Relaxed crystal structures

ZnAl2SiO6 (P-31m), relaxed in r2SCAN:
{"group": "P-31m", "cell": {"a": 4.765, "c": 5.072}, "sites": [["Zn", "1a", 0, 0, 0], ["Al", "2d", "1/3", "2/3", 0.5], ["Si", "1b", 0, 0, 0.5], ["O", "6k", 0.3124, 0, 0.3078]]}

ZnAl2SiO6 (Cmcm), relaxed in r2SCAN:
{"group": "Cmcm", "cell": {"a": 16.75, "b": 7.904, "c": 5.674}, "sites": [["Zn", "4c", 0, 0.3832, 0.25], ["Zn", "4a", 0, 0, 0], ["Si", "8g", 0.1681, 0.1361, 0.25], ["Al", "8e", 0.3261, 0, 0], ["Al", "8g", 0.4119, 0.2543, 0.25], ["O", "8f", 0, 0.2439, 0.9632], ["O", "16h", 0.1613, 0.2569, 0.0168], ["O", "8g", 0.0954, -0.0049, 0.25], ["O", "8g", 0.2514, 0.0261, 0.25], ["O", "8g", 0.0998, 0.522, 0.25]]}

ZnAl2SiO6 (P21/c), relaxed in r2SCAN:
{"group": "P2_1/n", "cell": {"a": 9.867, "b": 8.282, "c": 5.29, "beta": 111.06}, "sites": [["Zn", "4e", 0.0079, 0.29, 0.2962], ["Al", "4e", 0.0065, 0.9118, 0.2659], ["Si", "4e", 0.2815, 0.1206, 0.2216], ["Al", "4e", 0.288, 0.9192, 0.7131], ["O", "4e", 0.1003, 0.1037, 0.1284], ["O", "4e", 0.1015, 0.9255, 0.6602], ["O", "4e", 0.3186, 0.3082, 0.1906], ["O", "4e", 0.4009, 0.7535, 0.8134], ["O", "4e", 0.3505, 0.0019, 0.0577], ["O", "4e", 0.3508, 1.0773, 0.5468]]}

ZnAl2SiO6 (P21/c), relaxed in r2SCAN:
{"group": "P2_1/a", "cell": {"a": 11.832, "b": 5.954, "c": 5.58, "beta": 103.55}, "sites": [["Si", "4e", 0.8327, 0.1223, 0.7948], ["Zn", "4e", 0.8357, 0.6301, 0.779], ["Al", "4e", 0.0893, 0.1293, 0.6861], ["Al", "4e", 0.0863, 0.5948, 0.7062], ["O", "4e", 0.8978, 0.1282, 0.0938], ["O", "4e", 0.9236, 0.6428, 0.106], ["O", "4e", 0.9176, 0.0972, 0.5938], ["O", "4e", 0.9342, 0.641, 0.5524], ["O", "4e", 0.7528, 0.3466, 0.7372], ["O", "4e", 0.7449, 0.9078, 0.7436]]}

ZnAl2SiO6 (Cmcm), relaxed in r2SCAN:
{"group": "Cmcm", "cell": {"a": 17.049, "b": 7.939, "c": 5.584}, "sites": [["Zn", "4c", 0, 0.4102, 0.25], ["Zn", "4c", 0, 0.0892, 0.25], ["Si", "8g", 0.1719, 0.1362, 0.25], ["Al", "8e", 0.3272, 0, 0], ["Al", "8g", 0.4124, 0.2629, 0.25], ["O", "8f", 0, 0.2421, 0.9693], ["O", "16h", 0.1618, 0.2583, 0.0166], ["O", "8g", 0.1022, -0.006, 0.25], ["O", "8g", 0.2535, 0.0265, 0.25], ["O", "8g", 0.0994, 0.5272, 0.25]]}

MgAl2SiO6 (Cmcm), relaxed in r2SCAN:
{"group": "Cmcm", "cell": {"a": 17.114, "b": 7.929, "c": 5.568}, "sites": [["Mg", "4c", 0, 0.3927, 0.25], ["Mg", "4c", 0, 0.062, 0.25], ["Si", "8g", 0.1738, 0.136, 0.25], ["Al", "8e", 0.3291, 0, 0], ["Al", "8g", 0.4115, 0.2649, 0.25], ["O", "8f", 0, 0.2219, 0.9731], ["O", "16h", 0.1617, 0.26, 0.018], ["O", "8g", 0.1059, -0.0064, 0.25], ["O", "8g", 0.2558, 0.0282, 0.25], ["O", "8g", 0.0959, 0.5287, 0.25]]}

MgAl2SiO6 (Cmcm), relaxed in r2SCAN:
{"group": "Cmcm", "cell": {"a": 16.639, "b": 7.911, "c": 5.675}, "sites": [["Mg", "4c", 0, 0.3829, 0.25], ["Mg", "4a", 0, 0, 0], ["Si", "8g", 0.1665, 0.1351, 0.25], ["Al", "8e", 0.3253, 0, 0], ["Al", "8g", 0.4131, 0.2526, 0.25], ["O", "8f", 0, 0.2449, 0.9641], ["O", "16h", 0.1611, 0.2556, 0.0163], ["O", "8g", 0.0909, -0.002, 0.25], ["O", "8g", 0.2497, 0.0239, 0.25], ["O", "8g", 0.1006, 0.5212, 0.25]]}

ZnAl2SiO6 (Cmce), relaxed in r2SCAN:
{"group": "Cmce", "cell": {"a": 5.59, "b": 17.054, "c": 7.926}, "sites": [["Zn", "8f", 0, 0.9929, 0.8409], ["Si", "8f", 0, 0.1693, 0.8848], ["Al", "8e", 0.25, 0.1757, 0.25], ["Al", "8f", 0, 0.4126, 0.0139], ["O", "8d", 0.2807, 0, 0], ["O", "16g", 0.234, 0.1618, 0.0068], ["O", "8f", 0, 0.0977, 0.7466], ["O", "8f", 0, 0.2509, 0.7744], ["O", "8f", 0, 0.1032, 0.2784]]}

ZnAl2SiO6 (Imma), relaxed in r2SCAN:
{"group": "Imma", "cell": {"a": 16.815, "b": 5.66, "c": 7.892}, "sites": [["Zn", "4e", 0, 0.25, 0.3858], ["Zn", "4a", 0, 0, 0], ["Si", "8i", 0.1664, 0.25, 0.1352], ["Al", "8f", 0.1751, 0, 0.5], ["Al", "8i", 0.0879, 0.25, 0.7543], ["O", "8h", 0, 0.9635, 0.2462], ["O", "16j", 0.1607, 0.0125, 0.2541], ["O", "8i", 0.0935, 0.25, 0.996], ["O", "8i", 0.2497, 0.25, 0.0244], ["O", "8i", 0.1017, 0.25, 0.5225]]}

ZnAl2SiO6 (P2/c), relaxed in r2SCAN:
{"group": "P2/n", "cell": {"a": 7.897, "b": 16.532, "c": 5.75, "beta": 89.89}, "sites": [["Zn", "2d", 0.5, 0, 0], ["O", "4g", 0.7595, 0.9985, 0.0004], ["Si", "4g", 0.8925, 0.0803, 0.0007], ["Al", "2e", 0.25, 0.0885, 0.25], ["Al", "2f", 0.25, 0.088, 0.75], ["O", "4g", 0.0133, 0.0806, 0.7719], ["O", "4g", 0.0136, 0.0809, 0.2286], ["O", "4g", 0.7707, 0.1606, 0.0014], ["O", "4g", 0.2768, 0.1603, -0.0005], ["Al", "2e", 0.75, 0.2362, 0.75], ["Al", "2f", 0.75, 0.2369, 0.25], ["Si", "4g", 0.3875, 0.2452, -0.0035], ["O", "4g", 0.5079, 0.2501, 0.7658], ["O", "4g", 0.5033, 0.2518, 0.2315], ["O", "4g", 0.2484, 0.3208, 0.9834], ["O", "4g", 0.7728, 0.3104, -0.001], ["Al", "4g", 0.0045, 0.3243, -0.0005], ["Zn", "2e", 0.25, 0.4173, 0.25], ["Al", "2f", 0.25, 0.4183, 0.75], ["Zn", "4g", 0.6273, 0.4094, 0.005], ["O", "4g", 0.4834, 0.4112, 0.7232], ["O", "4g", 0.4979, 0.4112, 0.2922], ["Al", "2c", 0, 0.5, 0], ["O", "4g", 0.7635, 0.5066, 0.0154]]}

ZnAl2SiO6 (Aem2), relaxed in r2SCAN:
{"group": "Aem2", "cell": {"a": 7.862, "b": 5.676, "c": 16.878}, "sites": [["Zn", "4a", 0, 0, 1.0094], ["Zn", "4c", 0.6225, 0.25, 0.997], ["Si", "4c", 0.6372, 0.25, 0.1741], ["Si", "4c", 0.8657, 0.25, 0.838], ["Al", "4a", 0, 0, 0.1813], ["Al", "4b", 0.5, 0, 0.83], ["Al", "4c", 0.7559, 0.25, 0.4175], ["Al", "4c", 0.7299, 0.25, 0.5937], ["O", "8d", 0.7529, 0.5382, 0.0051], ["O", "8d", 0.7573, 0.4841, 0.1678], ["O", "8d", 0.7443, 0.4832, 0.8442], ["O", "4c", 0.5017, 0.25, 0.1008], ["O", "4c", 0.0038, 0.25, 0.9116], ["O", "4c", 0.525, 0.25, 0.2563], ["O", "4c", 0.9765, 0.25, 0.7552], ["O", "4c", 0.0283, 0.25, 0.1057], ["O", "4c", 0.4769, 0.25, 0.9031]]}

ZnAl2SiO6 (Cmcm), relaxed in r2SCAN:
{"group": "Cmcm", "cell": {"a": 16.994, "b": 7.844, "c": 5.674}, "sites": [["Zn", "4c", 0, 0.126, 0.25], ["Zn", "4b", 0, 0.5, 0], ["Si", "8g", 0.1713, 0.137, 0.25], ["Al", "8e", 0.3262, 0, 0], ["Al", "8g", 0.4118, 0.2687, 0.25], ["O", "8f", 0, 0.2487, 0.9601], ["O", "16h", 0.1623, 0.2577, 0.0167], ["O", "8g", 0.0991, -0.0004, 0.25], ["O", "8g", 0.253, 0.025, 0.25], ["O", "8g", 0.0983, 0.5278, 0.25]]}
